Relaxed structures from a DFT study of the etch step *TiF + HCl(g) → *TiF-Cl + H (on 1 F) (HCl splitting its H-Cl bond) on fluorinated anatase TiO2(001), with 4.7 terminal F per nm²

They can include metastable forms and reference structures, such as a clean host or a free molecule. Learned potentials proposed many of the starting structures, and made any amorphous part.

A slab (ClF12HO66Ti36), relaxed in r2SCAN+rVV10 with the first 57 atoms held:
116
Lattice="11.3252 0 0 0 11.3252 0 0 0 25" pbc="T T F"
F 3.768 4.335 6.008
F 7.544 4.325 6
F 11.319 4.337 6.009
F 3.769 6.906 6.008
F 7.546 6.896 6.016
F 11.319 6.907 6.008
O 3.77 1.609 6.82
O 7.545 1.607 6.821
O 11.318 1.609 6.819
O 3.769 9.633 6.819
O 7.543 9.63 6.817
O 11.321 9.633 6.818
Ti 3.769 3.296 7.407
Ti 7.544 3.295 7.405
Ti 11.319 3.296 7.407
Ti 3.769 7.946 7.407
Ti 7.545 7.944 7.408
Ti 11.32 7.946 7.406
Ti 3.769 11.283 7.59
Ti 7.544 11.28 7.59
Ti 11.319 11.283 7.589
O 1.882 3.5 7.858
O 5.658 3.503 7.857
O 9.432 3.503 7.857
O 1.882 7.74 7.858
O 5.657 7.74 7.858
O 9.433 7.743 7.859
O 1.882 11.284 7.949
O 5.657 11.283 7.949
O 9.432 11.28 7.949
O 3.77 3.715 9.383
O 7.545 3.715 9.383
O 11.32 3.714 9.383
O 3.77 7.529 9.384
O 7.545 7.529 9.384
O 11.32 7.528 9.384
O 3.769 11.283 9.504
O 7.545 11.282 9.504
O 11.319 11.285 9.504
Ti 1.884 3.74 9.813
Ti 5.659 3.74 9.813
Ti 9.433 3.74 9.813
Ti 1.882 7.504 9.814
Ti 5.657 7.505 9.814
Ti 9.433 7.505 9.813
Ti 1.882 11.285 9.899
Ti 5.657 11.286 9.899
Ti 9.432 11.286 9.899
O 1.883 5.622 10.229
O 5.657 5.622 10.229
O 9.433 5.622 10.229
O 1.882 1.847 10.27
O 5.657 1.847 10.27
O 9.431 1.847 10.27
O 1.881 9.396 10.271
O 5.657 9.396 10.271
O 9.433 9.396 10.272
O 1.888 3.737 11.809
O 5.658 3.741 11.803
O 9.427 3.738 11.809
O 1.869 7.506 11.846
O 5.658 7.499 11.847
O 9.446 7.506 11.846
O 1.939 11.288 11.85
O 9.376 11.288 11.85
O 5.657 11.289 11.858
Ti 1.886 1.871 12.198
Ti 5.658 1.865 12.197
Ti 9.429 1.871 12.197
Ti 1.86 5.629 12.279
Ti 5.658 5.618 12.269
Ti 9.456 5.63 12.278
Ti 1.918 9.378 12.268
Ti 5.657 9.367 12.272
Ti 9.397 9.379 12.268
O 11.32 1.804 12.585
O 3.774 1.882 12.597
O 7.541 1.882 12.597
O 11.32 5.539 12.663
O 3.768 5.588 12.697
O 7.547 5.588 12.696
O 3.783 9.416 12.699
O 7.532 9.416 12.699
O 11.32 9.53 12.651
O 1.883 1.831 14.155
O 9.433 1.831 14.154
O 5.658 1.858 14.158
O 5.658 5.396 14.221
O 1.881 5.467 14.236
O 9.434 5.467 14.237
O 1.906 9.506 14.241
O 9.409 9.505 14.241
O 5.658 9.551 14.252
Ti 11.32 1.767 14.482
Ti 3.769 1.853 14.501
Ti 7.546 1.853 14.501
F 11.32 7.601 14.507
Ti 11.321 9.565 14.561
Ti 3.765 5.201 14.664
Ti 7.55 5.201 14.664
Ti 11.32 5.314 14.722
Ti 3.779 9.805 14.699
Ti 7.537 9.805 14.699
O 11.321 0.015 15.077
O 11.32 3.561 15.073
O 3.771 0.176 15.241
O 7.543 0.176 15.24
O 3.751 3.512 15.26
O 7.565 3.513 15.26
F 3.787 6.262 16.053
F 7.527 6.261 16.054
F 3.766 8.847 16.16
F 7.549 8.846 16.16
F 11.32 5.971 16.429
H 11.324 7.555 16.792
Cl 0.001 8.865 17.055

A slab (ClF12HO66Ti36), relaxed in r2SCAN+rVV10 with the first 57 atoms held:
116
Lattice="11.3252 0 0 0 11.3252 0 0 0 25" pbc="T T F"
F 3.768 4.335 6.008
F 7.544 4.325 6
F 11.319 4.337 6.009
F 3.769 6.906 6.008
F 7.546 6.896 6.016
F 11.319 6.907 6.008
O 3.77 1.609 6.82
O 7.545 1.607 6.821
O 11.318 1.609 6.819
O 3.769 9.633 6.819
O 7.543 9.63 6.817
O 11.321 9.633 6.818
Ti 3.769 3.296 7.407
Ti 7.544 3.295 7.405
Ti 11.319 3.296 7.407
Ti 3.769 7.946 7.407
Ti 7.545 7.944 7.408
Ti 11.32 7.946 7.406
Ti 3.769 11.283 7.59
Ti 7.544 11.28 7.59
Ti 11.319 11.283 7.589
O 1.882 3.5 7.858
O 5.658 3.503 7.857
O 9.432 3.503 7.857
O 1.882 7.74 7.858
O 5.657 7.74 7.858
O 9.433 7.743 7.859
O 1.882 11.284 7.949
O 5.657 11.283 7.949
O 9.432 11.28 7.949
O 3.77 3.715 9.383
O 7.545 3.715 9.383
O 11.32 3.714 9.383
O 3.77 7.529 9.384
O 7.545 7.529 9.384
O 11.32 7.528 9.384
O 3.769 11.283 9.504
O 7.545 11.282 9.504
O 11.319 11.285 9.504
Ti 1.884 3.74 9.813
Ti 5.659 3.74 9.813
Ti 9.433 3.74 9.813
Ti 1.882 7.504 9.814
Ti 5.657 7.505 9.814
Ti 9.433 7.505 9.813
Ti 1.882 11.285 9.899
Ti 5.657 11.286 9.899
Ti 9.432 11.286 9.899
O 1.883 5.622 10.229
O 5.657 5.622 10.229
O 9.433 5.622 10.229
O 1.882 1.847 10.27
O 5.657 1.847 10.27
O 9.431 1.847 10.27
O 1.881 9.396 10.271
O 5.657 9.396 10.271
O 9.433 9.396 10.272
O 1.886 3.743 11.802
O 5.659 3.743 11.804
O 9.429 3.742 11.804
O 1.883 7.5 11.847
O 5.658 7.502 11.848
O 9.434 7.501 11.848
O 1.88 11.287 11.859
O 5.659 11.287 11.857
O 9.434 11.287 11.856
Ti 1.883 1.866 12.197
Ti 5.658 1.866 12.198
Ti 9.432 1.867 12.197
Ti 1.883 5.624 12.265
Ti 5.659 5.624 12.266
Ti 9.429 5.627 12.265
Ti 1.885 9.37 12.283
Ti 5.657 9.372 12.285
Ti 9.433 9.374 12.284
O 3.771 1.865 12.59
O 7.546 1.864 12.593
O 11.319 1.875 12.59
O 3.772 5.599 12.695
O 7.545 5.599 12.694
O 11.32 5.598 12.693
O 3.769 9.408 12.711
O 7.546 9.403 12.715
O 11.321 9.405 12.712
O 1.883 1.885 14.147
O 5.656 1.874 14.148
O 9.433 1.861 14.15
O 1.883 5.395 14.216
O 5.659 5.396 14.218
O 9.432 5.398 14.216
O 1.882 9.575 14.249
O 5.656 9.596 14.243
O 9.437 9.605 14.244
Ti 3.77 1.862 14.503
Ti 7.545 1.854 14.506
Ti 11.32 1.867 14.501
Ti 3.771 5.195 14.671
Ti 7.545 5.19 14.675
Ti 11.319 5.199 14.666
Ti 0 9.829 14.686
Ti 3.771 9.827 14.694
Ti 7.546 9.825 14.692
O 0.021 0.195 15.227
O 3.763 0.199 15.248
O 7.527 0.194 15.248
O 3.773 3.516 15.277
O 7.548 3.51 15.275
O 11.316 3.52 15.275
F 3.769 6.265 16.046
F 11.317 6.282 16.034
F 7.55 6.234 16.069
F 3.774 8.835 16.127
F 7.549 8.792 16.096
F 11.293 8.856 16.151
H 10.071 9.684 17.728
Cl 9.505 10.767 18.125

A slab (ClF12HO66Ti36), relaxed in r2SCAN+rVV10 with the first 57 atoms held:
116
Lattice="11.3252 0 0 0 11.3252 0 0 0 25" pbc="T T F"
F 3.768 4.335 6.008
F 7.544 4.325 6
F 11.319 4.337 6.009
F 3.769 6.906 6.008
F 7.546 6.896 6.016
F 11.319 6.907 6.008
O 3.77 1.609 6.82
O 7.545 1.607 6.821
O 11.318 1.609 6.819
O 3.769 9.633 6.819
O 7.543 9.63 6.817
O 11.321 9.633 6.818
Ti 3.769 3.296 7.407
Ti 7.544 3.295 7.405
Ti 11.319 3.296 7.407
Ti 3.769 7.946 7.407
Ti 7.545 7.944 7.408
Ti 11.32 7.946 7.406
Ti 3.769 11.283 7.59
Ti 7.544 11.28 7.59
Ti 11.319 11.283 7.589
O 1.882 3.5 7.858
O 5.658 3.503 7.857
O 9.432 3.503 7.857
O 1.882 7.74 7.858
O 5.657 7.74 7.858
O 9.433 7.743 7.859
O 1.882 11.284 7.949
O 5.657 11.283 7.949
O 9.432 11.28 7.949
O 3.77 3.715 9.383
O 7.545 3.715 9.383
O 11.32 3.714 9.383
O 3.77 7.529 9.384
O 7.545 7.529 9.384
O 11.32 7.528 9.384
O 3.769 11.283 9.504
O 7.545 11.282 9.504
O 11.319 11.285 9.504
Ti 1.884 3.74 9.813
Ti 5.659 3.74 9.813
Ti 9.433 3.74 9.813
Ti 1.882 7.504 9.814
Ti 5.657 7.505 9.814
Ti 9.433 7.505 9.813
Ti 1.882 11.285 9.899
Ti 5.657 11.286 9.899
Ti 9.432 11.286 9.899
O 1.883 5.622 10.229
O 5.657 5.622 10.229
O 9.433 5.622 10.229
O 1.882 1.847 10.27
O 5.657 1.847 10.27
O 9.431 1.847 10.27
O 1.881 9.396 10.271
O 5.657 9.396 10.271
O 9.433 9.396 10.272
O 1.88 3.743 11.804
O 5.652 3.743 11.802
O 9.435 3.742 11.804
O 1.881 7.501 11.848
O 5.655 7.5 11.848
O 9.432 7.501 11.848
O 1.876 11.287 11.856
O 5.663 11.287 11.859
O 9.428 11.286 11.856
Ti 1.88 1.866 12.197
Ti 5.656 1.867 12.197
Ti 9.431 1.865 12.197
Ti 1.88 5.626 12.266
Ti 5.653 5.624 12.265
Ti 9.435 5.626 12.266
Ti 1.882 9.373 12.284
Ti 5.658 9.371 12.284
Ti 9.428 9.372 12.285
O 3.768 1.86 12.588
O 7.545 1.875 12.591
O 11.317 1.863 12.592
O 3.767 5.598 12.695
O 7.544 5.596 12.693
O 11.32 5.598 12.694
O 3.77 9.408 12.709
O 7.545 9.398 12.715
O 11.317 9.401 12.717
O 1.882 1.876 14.147
O 5.654 1.893 14.145
O 9.431 1.856 14.152
O 1.88 5.403 14.22
O 5.654 5.398 14.216
O 9.434 5.401 14.217
O 1.885 9.608 14.237
O 5.655 9.584 14.244
O 9.428 9.61 14.249
Ti 3.769 1.863 14.501
Ti 7.544 1.869 14.501
Ti 11.319 1.855 14.505
Ti 3.767 5.197 14.672
Ti 7.544 5.202 14.665
Ti 11.319 5.191 14.676
Ti 3.77 9.831 14.688
Ti 7.542 9.83 14.697
Ti 11.319 9.827 14.688
O 7.503 0.202 15.232
O 0.02 0.197 15.255
O 3.779 0.202 15.25
O 3.763 3.517 15.277
O 7.547 3.523 15.275
O 11.317 3.51 15.273
F 7.545 6.285 16.033
F 11.313 6.23 16.076
F 3.773 6.257 16.056
F 0.021 8.791 16.088
F 3.758 8.83 16.116
F 7.532 8.864 16.152
Cl 9.586 11.204 17.855
H 8.573 10.727 18.477

A slab (ClF12HO66Ti36), relaxed in r2SCAN+rVV10 with the first 57 atoms held:
116
Lattice="11.3252 0 0 0 11.3252 0 0 0 25" pbc="T T F"
F 3.768 4.335 6.008
F 7.544 4.325 6
F 11.319 4.337 6.009
F 3.769 6.906 6.008
F 7.546 6.896 6.016
F 11.319 6.907 6.008
O 3.77 1.609 6.82
O 7.545 1.607 6.821
O 11.318 1.609 6.819
O 3.769 9.633 6.819
O 7.543 9.63 6.817
O 11.321 9.633 6.818
Ti 3.769 3.296 7.407
Ti 7.544 3.295 7.405
Ti 11.319 3.296 7.407
Ti 3.769 7.946 7.407
Ti 7.545 7.944 7.408
Ti 11.32 7.946 7.406
Ti 3.769 11.283 7.59
Ti 7.544 11.28 7.59
Ti 11.319 11.283 7.589
O 1.882 3.5 7.858
O 5.658 3.503 7.857
O 9.432 3.503 7.857
O 1.882 7.74 7.858
O 5.657 7.74 7.858
O 9.433 7.743 7.859
O 1.882 11.284 7.949
O 5.657 11.283 7.949
O 9.432 11.28 7.949
O 3.77 3.715 9.383
O 7.545 3.715 9.383
O 11.32 3.714 9.383
O 3.77 7.529 9.384
O 7.545 7.529 9.384
O 11.32 7.528 9.384
O 3.769 11.283 9.504
O 7.545 11.282 9.504
O 11.319 11.285 9.504
Ti 1.884 3.74 9.813
Ti 5.659 3.74 9.813
Ti 9.433 3.74 9.813
Ti 1.882 7.504 9.814
Ti 5.657 7.505 9.814
Ti 9.433 7.505 9.813
Ti 1.882 11.285 9.899
Ti 5.657 11.286 9.899
Ti 9.432 11.286 9.899
O 1.883 5.622 10.229
O 5.657 5.622 10.229
O 9.433 5.622 10.229
O 1.882 1.847 10.27
O 5.657 1.847 10.27
O 9.431 1.847 10.27
O 1.881 9.396 10.271
O 5.657 9.396 10.271
O 9.433 9.396 10.272
O 1.913 3.738 11.807
O 5.659 3.739 11.804
O 9.404 3.738 11.807
O 1.876 7.506 11.847
O 9.442 7.506 11.847
O 5.658 7.504 11.853
O 1.91 11.289 11.851
O 5.659 11.286 11.858
O 9.406 11.289 11.851
Ti 1.895 1.873 12.19
Ti 5.658 1.868 12.195
Ti 9.421 1.871 12.19
Ti 1.86 5.631 12.27
Ti 5.663 5.623 12.274
Ti 9.465 5.629 12.271
Ti 1.876 9.382 12.273
Ti 5.66 9.373 12.289
Ti 9.445 9.381 12.272
O 3.777 1.868 12.596
O 7.539 1.869 12.596
O 11.32 1.87 12.568
O 11.321 5.54 12.629
O 3.77 5.596 12.704
O 7.545 5.596 12.703
O 3.768 9.414 12.726
O 7.549 9.413 12.727
O 11.321 9.469 12.655
O 1.88 1.808 14.144
O 9.436 1.805 14.144
O 5.658 1.846 14.16
O 5.659 5.371 14.223
O 1.871 5.454 14.233
O 9.445 5.454 14.233
O 1.859 9.54 14.26
O 9.459 9.542 14.262
O 5.658 9.586 14.259
Ti 3.771 1.841 14.503
Ti 7.544 1.841 14.502
Ti 11.32 1.88 14.456
F 11.318 7.502 14.474
Ti 3.763 5.191 14.663
Ti 7.553 5.19 14.663
Ti 11.321 5.352 14.744
Ti 11.32 9.37 14.705
Ti 3.767 9.808 14.697
Ti 7.547 9.808 14.697
O 11.32 3.546 15.084
O 11.322 0.124 15.282
O 3.755 0.175 15.259
O 7.558 0.175 15.259
O 3.738 3.499 15.256
O 7.579 3.499 15.256
F 3.793 6.244 16.053
F 7.523 6.241 16.056
F 3.763 8.81 16.127
F 7.556 8.807 16.126
H 0.021 0.018 16.245
F 11.323 5.852 16.423
Cl 0.01 9.072 16.927
